Relaxed structures from a DFT study of the reaction O-Ta(NMe2)4* + H2O → O-Ta(NMe2)3(OH)* + HNMe2 (co-reactant's ligand exchange; following O-H* + Ta(NMe2)5 → O-Ta(NMe2)4* + HNMe2; the grafted Ta is bonded to one O of the surface) on α-cristobalite SiO2(101) with 4.9 single silanols per nm²

They can include metastable forms and reference structures, such as a clean host or a free molecule. Learned potentials proposed many of the starting structures, and made any amorphous part.

A slab (C8H41N4O65Si32Ta), relaxed in r2SCAN+rVV10 with the first 40 atoms held:
151
Lattice="12.8567 0 0 -2.0524 12.6918 0 0 0 27.5" pbc="T T F"
H 7.08 2.814 6
H 3.353 5.987 6
H -0.375 9.16 6
H 8.755 12.333 6
H 1.73 0.184 6.474
H 10.859 3.357 6.474
H 7.132 6.53 6.474
H 3.405 9.703 6.474
O 5.86 1.102 7.332
O 2.133 4.275 7.332
O 11.262 7.448 7.332
O 7.535 10.621 7.332
Si 6.589 2.542 7.355
Si 2.862 5.715 7.355
Si -0.866 8.888 7.355
Si 8.264 12.061 7.355
Si 2.254 0.294 7.843
O 9.266 0.518 7.774
Si 11.383 3.467 7.843
O 5.539 3.691 7.774
Si 7.656 6.64 7.843
O 1.812 6.864 7.774
Si 3.929 9.813 7.843
O 10.942 10.037 7.774
O 0 2.816 7.898
O 9.129 5.989 7.898
O 5.402 9.162 7.898
O 1.675 12.335 7.898
Si 5.232 0.017 8.345
O 2.383 1.84 8.29
Si 1.505 3.19 8.345
O 11.512 5.013 8.29
Si 10.634 6.363 8.345
O 7.785 8.186 8.29
Si 6.907 9.536 8.345
O 4.058 11.358 8.29
O 7.806 2.577 8.414
O 4.078 5.75 8.414
O 0.351 8.923 8.414
O 9.48 12.096 8.414
Si 10.775 11.241 8.841
Si 9.104 1.718 8.856
O 10.409 2.672 8.864
Si 5.377 4.894 8.865
O 6.684 5.843 8.864
Si 1.644 8.067 8.851
O 2.957 9.009 8.868
O -0.773 12.188 8.866
O 5.318 0.622 9.841
O 1.55 3.824 9.826
O 10.67 6.982 9.832
O 6.946 10.147 9.836
O 10.518 10.665 10.323
O 8.902 1.152 10.353
O 5.182 4.386 10.393
O 1.374 7.526 10.351
O 0.142 2.075 11.186
O 9.293 5.219 11.225
O 5.552 8.397 11.226
O 1.836 11.566 11.153
Si 4.686 0.287 11.287
Si 0.91 3.5 11.265
Si 10.037 6.657 11.273
Si 6.312 9.833 11.283
O 3.644 1.477 11.632
O -0.124 4.678 11.648
O 8.984 7.818 11.655
O 5.27 10.989 11.675
Si 11.075 10.821 11.828
Si 9.384 1.288 11.894
Si 5.645 4.52 11.945
O 3.383 7.027 11.947
Si 1.904 7.654 11.872
O -0.306 10.184 11.91
O 10.888 0.717 12.059
O 7.14 3.951 12.134
Si 12.433 1.067 12.328
Si 1.206 10.589 12.281
O -1.654 12.368 12.277
O 9.469 2.837 12.358
O 2.078 3.48 12.381
Si 8.697 4.25 12.39
O 11.202 6.689 12.391
Si 4.884 7.446 12.356
O 2.032 9.197 12.367
O 7.49 9.812 12.394
O 5.795 0.228 12.458
O 5.692 6.055 12.473
O 8.382 0.446 12.826
Si 3.391 2.61 12.758
Si -0.35 5.818 12.774
O 0.92 6.818 12.847
Si 8.83 8.987 12.758
O 10.08 10.005 12.801
O 4.643 3.63 12.854
Si 5.086 12.081 12.881
O 1.249 11.404 13.694
O -0.22 1.786 13.783
O 8.907 4.998 13.829
O 4.927 8.235 13.792
H 4.651 9.17 13.79
H 0.674 1.725 14.148
H 3.248 0.922 14.184
O 3.05 1.869 14.171
H 9.808 4.978 14.18
O -0.695 5.112 14.2
O 8.682 8.341 14.249
H 7.87 11.249 14.214
H -0.405 4.199 14.311
H 8.605 7.38 14.297
H 1.902 11.098 14.334
O 4.953 11.324 14.272
H 10.81 0.027 14.595
C 8.259 11.849 15.034
H 7.337 1.348 15.077
H 6.052 8.836 15.147
H 5.593 1.668 15.206
H 2.44 9.516 15.275
H 7.475 9.351 15.388
H 9.042 11.274 15.561
O 6.565 9.438 15.715
C 6.51 1.466 15.777
H 2.458 11.193 15.949
N 7.193 12.262 15.914
H 9.891 1.565 16.105
C 2.63 10.135 16.17
Ta 5.427 11.358 16.334
H 6.714 2.352 16.393
H 3.987 7.864 16.441
N 6.363 0.283 16.612
C 9.671 0.692 16.736
N 3.969 9.967 16.679
H 1.878 9.837 16.915
H 4.42 0.843 17.202
C 4.136 8.631 17.215
H 10.587 0.46 17.299
H 8.897 0.967 17.453
C 5.366 0.493 17.641
H 5.137 8.511 17.626
H 8.132 10.923 17.719
H 3.404 8.433 18.011
N 6.085 10.954 18.205
H 3.116 12.263 18.186
H 5.691 1.256 18.363
C 7.472 10.732 18.563
H 7.626 9.691 18.884
H 4.199 10.705 19.106
C 5.256 10.678 19.363
H 7.781 11.374 19.401
H 5.476 9.687 19.787
H 5.44 11.414 20.158

A slab (C8H41N4O65Si32Ta), relaxed in r2SCAN+rVV10 with the first 40 atoms held:
151
Lattice="12.8567 0 0 -2.0524 12.6918 0 0 0 27.5" pbc="T T F"
H 7.08 2.814 6
H 3.353 5.987 6
H -0.375 9.16 6
H 8.755 12.333 6
H 1.73 0.184 6.474
H 10.859 3.357 6.474
H 7.132 6.53 6.474
H 3.405 9.703 6.474
O 5.86 1.102 7.332
O 2.133 4.275 7.332
O 11.262 7.448 7.332
O 7.535 10.621 7.332
Si 6.589 2.542 7.355
Si 2.862 5.715 7.355
Si -0.866 8.888 7.355
Si 8.264 12.061 7.355
Si 2.254 0.294 7.843
O 9.266 0.518 7.774
Si 11.383 3.467 7.843
O 5.539 3.691 7.774
Si 7.656 6.64 7.843
O 1.812 6.864 7.774
Si 3.929 9.813 7.843
O 10.942 10.037 7.774
O 0 2.816 7.898
O 9.129 5.989 7.898
O 5.402 9.162 7.898
O 1.675 12.335 7.898
Si 5.232 0.017 8.345
O 2.383 1.84 8.29
Si 1.505 3.19 8.345
O 11.512 5.013 8.29
Si 10.634 6.363 8.345
O 7.785 8.186 8.29
Si 6.907 9.536 8.345
O 4.058 11.358 8.29
O 7.806 2.577 8.414
O 4.078 5.75 8.414
O 0.351 8.923 8.414
O 9.48 12.096 8.414
Si 5.377 4.888 8.85
Si 9.106 1.72 8.85
O 10.406 2.678 8.862
O 6.677 5.848 8.865
Si 1.655 8.068 8.862
O 2.956 9.022 8.861
Si 10.778 11.239 8.851
O -0.777 12.194 8.864
O 5.273 0.677 9.806
O 1.516 3.829 9.828
O 10.648 7.001 9.827
O 6.887 10.178 9.826
O 8.926 1.144 10.346
O 5.187 4.271 10.333
O 10.561 10.671 10.348
O 1.512 7.53 10.384
Si 4.559 0.458 11.229
O 1.685 11.757 11.195
O -0.019 2.246 11.264
Si 0.827 3.629 11.268
O 9.116 5.41 11.258
Si 9.948 6.799 11.26
O 5.403 8.595 11.311
Si 6.202 10.009 11.275
O 3.541 1.693 11.484
O -0.139 4.885 11.583
O 8.961 8.04 11.569
O 5.214 11.234 11.6
Si 9.351 1.397 11.887
Si 5.614 4.522 11.872
Si 1.908 7.815 11.936
Si 11.041 10.918 11.876
O -0.352 10.313 12.122
O 10.814 0.789 12.199
O 9.482 2.977 12.213
O 7.087 3.95 12.195
O 5.7 6.105 12.154
O -1.713 12.493 12.218
O 3.364 7.219 12.322
O 2.003 9.384 12.281
O 5.694 0.505 12.372
Si 12.364 1.171 12.388
O 1.97 3.604 12.415
Si 8.638 4.338 12.383
O 11.091 6.804 12.407
Si 4.944 7.501 12.414
O 7.392 10.013 12.377
Si 1.18 10.778 12.399
Si 3.304 2.726 12.703
Si -0.408 5.986 12.741
Si 8.716 9.159 12.712
O 8.273 0.666 12.829
O 4.551 3.759 12.83
O 9.982 10.15 12.844
Si 4.954 12.33 12.785
O 0.819 7.032 12.85
O 1.369 11.577 13.78
O -0.226 1.812 13.867
O 8.893 4.986 13.861
O 5.397 8.022 13.903
H 3.245 0.934 14.045
H 6.364 8.004 14.024
O 3.016 1.883 14.068
O 8.342 8.409 14.125
H 0.692 1.761 14.168
H 9.812 4.964 14.161
O -0.734 5.238 14.154
O 4.719 11.62 14.184
H -0.331 4.376 14.302
H 8.806 7.585 14.317
H 3.4 9.316 14.471
H 7.11 11.203 14.52
H 2.006 11.301 14.594
H 5.892 2.54 14.706
H 8.182 12.546 14.908
H 7.474 1.775 14.957
H 1.741 9.056 14.999
H 5.227 9.208 15.349
C 2.736 9.378 15.331
C 7.527 11.78 15.343
C 6.583 2.146 15.459
N 2.694 10.748 15.835
H 8.18 11.125 15.947
H 6.87 2.977 16.116
H 3.066 8.659 16.094
O 5.45 9.743 16.136
H 6.41 9.831 16.115
N 6.48 12.383 16.139
N 5.948 1.084 16.237
Ta 4.507 11.908 16.163
H 4.023 1.95 16.298
H 0.635 10.65 16.276
H 9.842 1.233 16.7
C 1.587 10.839 16.79
C 4.813 1.617 16.977
C 9.122 0.541 17.158
H 1.532 11.829 17.238
H 5.13 2.485 17.571
H 1.675 10.104 17.598
H 4.409 0.873 17.66
H 8.363 1.135 17.663
H 7.613 12.654 17.92
H 3.878 9.542 18.014
N 4.28 11.606 18.149
H 6.628 0.902 18.786
C 4.064 10.307 18.762
C 4.479 12.592 19.197
H 4.945 10 19.344
H 3.213 10.338 19.455
H 5.377 12.374 19.79
H 3.626 12.589 19.89

A slab (C8H41N4O65Si32Ta), relaxed in r2SCAN+rVV10 with the first 40 atoms held:
151
Lattice="12.8567 0 0 -2.0524 12.6918 0 0 0 27.5" pbc="T T F"
H 7.08 2.814 6
H 3.353 5.987 6
H -0.375 9.16 6
H 8.755 12.333 6
H 1.73 0.184 6.474
H 10.859 3.357 6.474
H 7.132 6.53 6.474
H 3.405 9.703 6.474
O 5.86 1.102 7.332
O 2.133 4.275 7.332
O 11.262 7.448 7.332
O 7.535 10.621 7.332
Si 6.589 2.542 7.355
Si 2.862 5.715 7.355
Si -0.866 8.888 7.355
Si 8.264 12.061 7.355
Si 2.254 0.294 7.843
O 9.266 0.518 7.774
Si 11.383 3.467 7.843
O 5.539 3.691 7.774
Si 7.656 6.64 7.843
O 1.812 6.864 7.774
Si 3.929 9.813 7.843
O 10.942 10.037 7.774
O 0 2.816 7.898
O 9.129 5.989 7.898
O 5.402 9.162 7.898
O 1.675 12.335 7.898
Si 5.232 0.017 8.345
O 2.383 1.84 8.29
Si 1.505 3.19 8.345
O 11.512 5.013 8.29
Si 10.634 6.363 8.345
O 7.785 8.186 8.29
Si 6.907 9.536 8.345
O 4.058 11.358 8.29
O 7.806 2.577 8.414
O 4.078 5.75 8.414
O 0.351 8.923 8.414
O 9.48 12.096 8.414
Si 9.106 1.72 8.849
O 10.406 2.679 8.862
Si 5.377 4.887 8.85
O 6.677 5.848 8.866
Si 1.654 8.069 8.861
O 2.957 9.02 8.862
Si 10.777 11.239 8.852
O -0.776 12.192 8.864
O 5.274 0.678 9.807
O 1.522 3.824 9.829
O 10.659 6.992 9.829
O 6.879 10.184 9.828
O 8.93 1.139 10.342
O 5.183 4.269 10.331
O 10.555 10.67 10.348
O 1.499 7.539 10.386
Si 4.576 0.413 11.231
O 9.146 5.371 11.249
O 1.732 11.692 11.158
O 0.02 2.196 11.251
Si 0.843 3.592 11.269
Si 9.967 6.768 11.262
O 5.461 8.534 11.284
Si 6.229 9.967 11.288
O 3.537 1.621 11.525
O -0.14 4.833 11.596
O 8.971 7.998 11.574
O 5.207 11.144 11.684
Si 9.37 1.37 11.881
Si 5.629 4.484 11.871
Si 1.917 7.781 11.937
Si 11.053 10.885 11.875
O -0.33 10.279 12.079
O 10.835 0.758 12.175
O 9.504 2.945 12.231
O 7.107 3.907 12.161
O 5.722 6.061 12.19
O 3.383 7.179 12.272
O 2.019 9.339 12.34
O -1.697 12.453 12.25
O 5.715 0.45 12.367
Si 12.383 1.138 12.386
O 1.994 3.577 12.408
Si 8.653 4.305 12.374
O 11.113 6.771 12.407
Si 4.96 7.462 12.387
O 7.427 9.986 12.377
Si 1.197 10.739 12.368
Si 3.314 2.688 12.719
Si -0.395 5.942 12.748
Si 8.737 9.116 12.723
O 8.292 0.626 12.811
O 4.575 3.706 12.823
O 10.018 10.093 12.845
Si 4.974 12.293 12.819
O 0.844 6.977 12.851
O 1.37 11.589 13.724
O 8.882 4.969 13.85
O -0.221 1.809 13.854
O 5.368 8.022 13.877
H 6.331 8.043 14.035
H 3.248 0.944 14.101
O 3.01 1.888 14.104
O 8.35 8.361 14.124
H 0.691 1.754 14.172
H 9.793 4.937 14.172
O -0.718 5.201 14.165
H -0.358 4.315 14.29
H 8.783 7.519 14.305
O 4.74 11.706 14.278
H 6.652 1.613 14.484
H 1.953 11.317 14.543
H 2.853 9.032 14.876
H 7.788 12.424 15.075
H 5.316 2.549 15.152
H 5.03 9.075 15.166
H 1.159 9.327 15.246
H 8.618 0.949 15.435
C 6.227 1.998 15.406
C 2.179 9.419 15.641
H 6.941 2.715 15.833
C 9.247 0.183 15.884
N 2.482 10.812 15.951
O 5.025 9.503 16.052
H 0.427 11.236 16.189
Ta 4.429 11.722 16.253
N 5.932 0.939 16.364
H 2.224 8.75 16.515
H 7.836 10.325 16.483
H 9.948 0.679 16.571
H 4.537 8.905 16.626
N 6.409 11.88 16.587
C 1.374 11.381 16.725
H 1.516 12.451 16.862
H 4.391 2.074 17.242
C 7.272 10.912 17.223
C 5.308 1.545 17.534
H 1.263 10.921 17.714
H 6.695 10.216 17.829
H 8.005 11.415 17.87
H 5.979 2.284 17.992
H 2.929 9.617 18.132
N 4.221 11.274 18.23
H 5.057 0.793 18.278
H 7.629 0.087 18.81
C 3.526 10.171 18.852
C 5.005 11.963 19.246
H 4.239 9.474 19.323
H 2.85 10.508 19.652
H 5.703 11.28 19.75
H 4.343 12.374 20.021

A slab (C8H41N4O65Si32Ta), relaxed in r2SCAN+rVV10 with the first 40 atoms held:
151
Lattice="12.8567 0 0 -2.0524 12.6918 0 0 0 27.5" pbc="T T F"
H 7.08 2.814 6
H 3.353 5.987 6
H -0.375 9.16 6
H 8.755 12.333 6
H 1.73 0.184 6.474
H 10.859 3.357 6.474
H 7.132 6.53 6.474
H 3.405 9.703 6.474
O 5.86 1.102 7.332
O 2.133 4.275 7.332
O 11.262 7.448 7.332
O 7.535 10.621 7.332
Si 6.589 2.542 7.355
Si 2.862 5.715 7.355
Si -0.866 8.888 7.355
Si 8.264 12.061 7.355
Si 2.254 0.294 7.843
O 9.266 0.518 7.774
Si 11.383 3.467 7.843
O 5.539 3.691 7.774
Si 7.656 6.64 7.843
O 1.812 6.864 7.774
Si 3.929 9.813 7.843
O 10.942 10.037 7.774
O 0 2.816 7.898
O 9.129 5.989 7.898
O 5.402 9.162 7.898
O 1.675 12.335 7.898
Si 5.232 0.017 8.345
O 2.383 1.84 8.29
Si 1.505 3.19 8.345
O 11.512 5.013 8.29
Si 10.634 6.363 8.345
O 7.785 8.186 8.29
Si 6.907 9.536 8.345
O 4.058 11.358 8.29
O 7.806 2.577 8.414
O 4.078 5.75 8.414
O 0.351 8.923 8.414
O 9.48 12.096 8.414
Si 9.103 1.719 8.849
Si 1.656 8.073 8.848
O 10.409 2.672 8.865
Si 5.373 4.887 8.851
O 6.678 5.842 8.866
O 2.958 9.023 8.862
Si 10.777 11.238 8.852
O -0.776 12.193 8.865
O 5.305 0.673 9.809
O 1.495 3.817 9.837
O 10.698 6.964 9.841
O 6.899 10.167 9.836
O 8.896 1.141 10.339
O 5.136 4.282 10.33
O 10.566 10.659 10.345
O 1.495 7.542 10.366
Si 4.631 0.395 11.24
O 9.192 5.318 11.241
O 1.783 11.678 11.159
O 0.092 2.172 11.333
Si 0.884 3.584 11.308
Si 10.014 6.709 11.275
O 5.56 8.477 11.32
Si 6.297 9.922 11.315
O 3.582 1.591 11.536
O 9.021 7.942 11.576
O -0.104 4.804 11.696
O 5.271 11.096 11.72
Si 9.387 1.335 11.866
Si 5.666 4.444 11.85
Si 2.001 7.781 11.885
Si 11.093 10.842 11.865
O 7.141 3.814 11.999
O -0.277 10.241 12.023
O 10.856 0.692 12.064
O 3.444 7.117 12.145
O 5.79 6.004 12.233
O 9.539 2.896 12.264
Si 8.658 4.253 12.348
O 2.115 9.334 12.314
Si 1.242 10.698 12.334
O -1.661 12.407 12.264
O 5.763 0.406 12.384
Si 12.384 1.072 12.383
O 2.079 3.595 12.397
O 11.149 6.701 12.436
Si 5.01 7.406 12.406
O 7.511 9.941 12.389
Si 3.366 2.667 12.721
Si 8.807 9.047 12.74
O 8.351 0.582 12.837
O 4.652 3.649 12.841
Si -0.306 5.985 12.781
O 0.921 7.028 12.826
O 10.091 10.03 12.845
Si 5.03 12.255 12.842
O 1.338 11.522 13.728
O 8.796 4.929 13.813
O 12.468 1.668 13.903
O 5.224 7.958 13.917
H 3.174 0.907 14.058
O 3.017 1.865 14.096
O 8.487 8.274 14.139
H 8.784 7.357 14.207
H 6.138 8.054 14.216
H 0.5 1.812 14.251
O -0.4 5.387 14.306
O 4.797 11.657 14.296
H 9.383 4.42 14.433
H 1.999 11.347 14.455
H 7.807 2.584 14.835
H 10.913 2.793 14.847
H 0.383 5.55 14.837
H 6.388 10.169 14.842
H 11.298 4.24 15.057
H 1.982 9.207 15.148
H 3.736 9.401 15.078
H 5.356 2.794 15.173
O 10.595 3.601 15.275
H 7.9 10.77 15.536
H 8.683 1.296 15.673
C 2.859 9.565 15.704
C 7.864 2.011 15.766
C 6.922 10.329 15.772
N 6.606 1.328 16.014
N 2.715 10.982 16.047
C 5.488 2.244 16.109
H 0.613 10.999 16.189
Ta 4.437 12.08 16.233
H 4.559 1.708 16.315
H 7.115 9.361 16.251
H 8.103 2.712 16.577
H 2.948 8.943 16.605
N 6.165 11.195 16.666
C 1.493 11.209 16.809
H 5.647 2.975 16.913
H 1.436 12.244 17.146
H 1.438 10.559 17.691
H 7.908 11.744 17.705
C 6.905 11.346 17.91
N 4.036 12.339 18.205
H 7.04 10.376 18.408
H 6.564 1.676 18.452
H 3.633 10.283 18.45
H 6.402 12.025 18.593
C 6.241 0.82 19.039
C 3.736 11.192 19.045
H 5.3 1.075 19.549
H 2.811 11.34 19.618
H 6.988 0.649 19.83
H 4.542 11.022 19.774

A slab (C8H39N4O64Si32Ta), relaxed in r2SCAN+rVV10 with the first 40 atoms held:
148
Lattice="12.8567 0 0 -2.0524 12.6918 0 0 0 27.5" pbc="T T F"
H 7.08 2.814 6
H 3.353 5.987 6
H -0.375 9.16 6
H 8.755 12.333 6
H 1.73 0.184 6.474
H 10.859 3.357 6.474
H 7.132 6.53 6.474
H 3.405 9.703 6.474
O 5.86 1.102 7.332
O 2.133 4.275 7.332
O 11.262 7.448 7.332
O 7.535 10.621 7.332
Si 6.589 2.542 7.355
Si 2.862 5.715 7.355
Si -0.866 8.888 7.355
Si 8.264 12.061 7.355
Si 2.254 0.294 7.843
O 9.266 0.518 7.774
Si 11.383 3.467 7.843
O 5.539 3.691 7.774
Si 7.656 6.64 7.843
O 1.812 6.864 7.774
Si 3.929 9.813 7.843
O 10.942 10.037 7.774
O 0 2.816 7.898
O 9.129 5.989 7.898
O 5.402 9.162 7.898
O 1.675 12.335 7.898
Si 5.232 0.017 8.345
O 2.383 1.84 8.29
Si 1.505 3.19 8.345
O 11.512 5.013 8.29
Si 10.634 6.363 8.345
O 7.785 8.186 8.29
Si 6.907 9.536 8.345
O 4.058 11.358 8.29
O 7.806 2.577 8.414
O 4.078 5.75 8.414
O 0.351 8.923 8.414
O 9.48 12.096 8.414
Si 9.106 1.72 8.851
O 10.407 2.678 8.863
Si 5.377 4.888 8.852
O 6.678 5.847 8.865
Si 1.651 8.069 8.861
O 2.957 9.018 8.863
Si 10.778 11.239 8.851
O -0.775 12.192 8.865
O 5.287 0.661 9.817
O 1.522 3.836 9.822
O 10.676 7.002 9.821
O 6.879 10.162 9.838
O 5.186 4.275 10.337
O 10.554 10.672 10.347
O 8.93 1.151 10.35
O 1.461 7.55 10.383
Si 4.602 0.4 11.247
O 0.048 2.183 11.238
O 9.141 5.378 11.208
Si 9.966 6.773 11.242
O 1.774 11.669 11.197
Si 0.845 3.593 11.259
O 5.449 8.545 11.338
Si 6.239 9.962 11.309
O 3.548 1.602 11.522
O 8.972 8.004 11.542
O -0.157 4.813 11.596
O 5.253 11.181 11.681
Si 9.382 1.392 11.886
Si 5.632 4.494 11.878
Si 1.905 7.751 11.932
Si 11.053 10.88 11.873
O -0.325 10.277 12.061
O 10.847 0.778 12.173
O 9.517 2.97 12.228
O 7.114 3.919 12.168
O 5.72 6.065 12.213
O 3.364 7.122 12.194
O -1.692 12.447 12.257
O 5.729 0.453 12.398
Si 12.399 1.14 12.381
O 2.008 3.59 12.385
Si 8.66 4.329 12.352
O 11.101 6.762 12.396
Si 4.925 7.454 12.42
O 2.015 9.304 12.377
O 7.441 9.969 12.396
Si 1.202 10.704 12.376
Si 3.315 2.685 12.699
Si -0.414 5.927 12.744
Si 8.753 9.091 12.725
O 8.315 0.663 12.84
O 4.586 3.686 12.824
O 0.832 6.95 12.85
O 10.026 10.085 12.841
Si 5.011 12.313 12.832
O -0.2 1.821 13.843
O 8.906 5.025 13.813
O 1.311 11.544 13.758
O 5.168 7.99 13.932
H 3.155 0.919 14.042
H 0.722 1.795 14.14
O 2.966 1.873 14.073
H 9.825 5.004 14.121
O 8.444 8.299 14.116
O -0.759 5.184 14.156
H 8.734 7.381 14.172
H 6.087 8.106 14.207
H -0.4 4.3 14.286
O 4.802 11.68 14.275
H 1.984 11.388 14.484
H 7.942 2.666 14.856
H 6.376 10.181 14.854
H 5.465 2.826 15.011
H 3.73 9.46 15.109
H 1.979 9.266 15.221
H 7.905 10.773 15.515
H 8.771 1.358 15.713
C 2.866 9.643 15.747
C 7.951 2.074 15.778
C 6.922 10.356 15.774
N 6.681 1.391 15.953
C 5.554 2.3 15.967
N 2.727 11.072 16.045
H 4.618 1.763 16.139
H 0.63 11.076 16.242
Ta 4.47 12.151 16.209
H 7.102 9.398 16.278
H 8.143 2.761 16.614
N 6.19 11.261 16.648
H 2.972 9.05 16.665
H 5.664 3.053 16.759
C 1.523 11.32 16.831
H 1.462 12.369 17.124
H 7.952 11.82 17.648
H 1.497 10.708 17.74
C 6.946 11.445 17.879
N 4.082 12.451 18.177
H 6.554 1.806 18.377
H 7.073 10.491 18.409
H 3.71 10.394 18.463
H 6.46 12.154 18.542
C 6.263 0.953 18.985
C 3.804 11.316 19.04
H 5.321 1.192 19.499
H 2.879 11.461 19.614
H 7.022 0.819 19.771
H 4.615 11.172 19.767

A slab (C6H34N3O65Si32Ta), relaxed in r2SCAN+rVV10 with the first 40 atoms held:
141
Lattice="12.8567 0 0 -2.0524 12.6918 0 0 0 27.5" pbc="T T F"
H 7.08 2.814 6
H 3.353 5.987 6
H -0.375 9.16 6
H 8.755 12.333 6
H 1.73 0.184 6.474
H 10.859 3.357 6.474
H 7.132 6.53 6.474
H 3.405 9.703 6.474
O 5.86 1.102 7.332
O 2.133 4.275 7.332
O 11.262 7.448 7.332
O 7.535 10.621 7.332
Si 6.589 2.542 7.355
Si 2.862 5.715 7.355
Si -0.866 8.888 7.355
Si 8.264 12.061 7.355
Si 2.254 0.294 7.843
O 9.266 0.518 7.774
Si 11.383 3.467 7.843
O 5.539 3.691 7.774
Si 7.656 6.64 7.843
O 1.812 6.864 7.774
Si 3.929 9.813 7.843
O 10.942 10.037 7.774
O 0 2.816 7.898
O 9.129 5.989 7.898
O 5.402 9.162 7.898
O 1.675 12.335 7.898
Si 5.232 0.017 8.345
O 2.383 1.84 8.29
Si 1.505 3.19 8.345
O 11.512 5.013 8.29
Si 10.634 6.363 8.345
O 7.785 8.186 8.29
Si 6.907 9.536 8.345
O 4.058 11.358 8.29
O 7.806 2.577 8.414
O 4.078 5.75 8.414
O 0.351 8.923 8.414
O 9.48 12.096 8.414
Si 9.11 1.721 8.849
Si 10.773 11.237 8.848
O 10.409 2.679 8.863
Si 5.377 4.891 8.855
O 6.679 5.847 8.863
Si 1.649 8.064 8.858
O 2.953 9.02 8.864
O -0.773 12.185 8.867
O 5.225 0.629 9.842
O 1.547 3.854 9.811
O 10.684 7.015 9.816
O 6.923 10.159 9.835
O 10.502 10.666 10.331
O 8.956 1.154 10.354
O 5.199 4.303 10.352
O 1.459 7.496 10.359
O 0.204 2.117 11.222
O 9.208 5.349 11.194
Si 10.008 6.755 11.248
Si 4.64 0.411 11.328
Si 0.907 3.574 11.257
O 5.479 8.545 11.32
Si 6.293 9.943 11.302
O 1.843 11.676 11.427
O -0.165 4.733 11.603
O 8.991 7.959 11.584
O 3.626 1.609 11.712
O 5.318 11.18 11.65
Si 11.08 10.82 11.833
Si 9.489 1.39 11.866
Si 5.695 4.528 11.879
Si 1.935 7.674 11.9
O -0.313 10.152 11.878
O 10.959 0.779 12.102
O 7.171 3.914 12.116
O 3.411 7.057 12.113
O 9.586 2.96 12.231
O 5.812 6.098 12.226
O -1.61 12.374 12.245
Si 8.714 4.312 12.342
O 2.032 9.222 12.34
O 5.873 0.497 12.388
Si 12.518 1.088 12.359
O 2.074 3.648 12.37
O 11.159 6.742 12.385
Si 4.947 7.452 12.397
O 7.475 9.943 12.41
Si 1.152 10.582 12.416
Si -0.384 5.867 12.74
O 8.466 0.623 12.846
Si 3.37 2.785 12.806
O 0.895 6.849 12.833
Si 8.789 9.064 12.751
O 10.069 10.049 12.839
Si 5.145 12.317 12.787
O 4.666 3.756 12.862
O -0.1 1.77 13.821
O 8.935 5.014 13.802
O 5.09 8.036 13.907
O 0.999 11.129 13.916
H 0.816 1.761 14.141
H 9.844 4.978 14.134
H 5.159 0.546 14.152
O 2.966 2.168 14.249
O -0.743 5.146 14.16
H 8.709 7.373 14.209
H 5.975 8.291 14.194
O 8.486 8.311 14.163
O 4.919 11.686 14.238
H -0.379 4.265 14.302
H 1.617 11.797 14.306
H 3.527 1.463 14.643
O 4.728 0.209 14.952
H 3.349 9.083 15.254
H 7.017 11.459 15.341
H 1.586 9.163 15.422
H 7.359 9.799 15.863
C 2.532 9.237 15.965
Ta 4.049 11.725 15.993
C 6.958 10.769 16.181
H 4.725 1.719 16.631
N 2.649 10.534 16.624
H 2.584 8.431 16.708
N 5.588 10.636 16.655
H 0.6 10.827 16.963
H 7.611 11.14 16.983
H 6.184 2.608 17.103
N 6.323 0.505 17.297
C 5.548 1.745 17.337
H 5.899 8.672 17.355
C 1.546 10.824 17.517
C 5.526 9.641 17.713
H 1.68 11.8 17.986
H 4.505 9.518 18.07
H 8.003 1.452 18.158
C 7.364 0.575 18.318
H 5.146 1.896 18.346
H 1.477 10.064 18.306
H 5.93 12.375 18.308
H 6.155 9.934 18.565
H 6.911 0.68 19.313
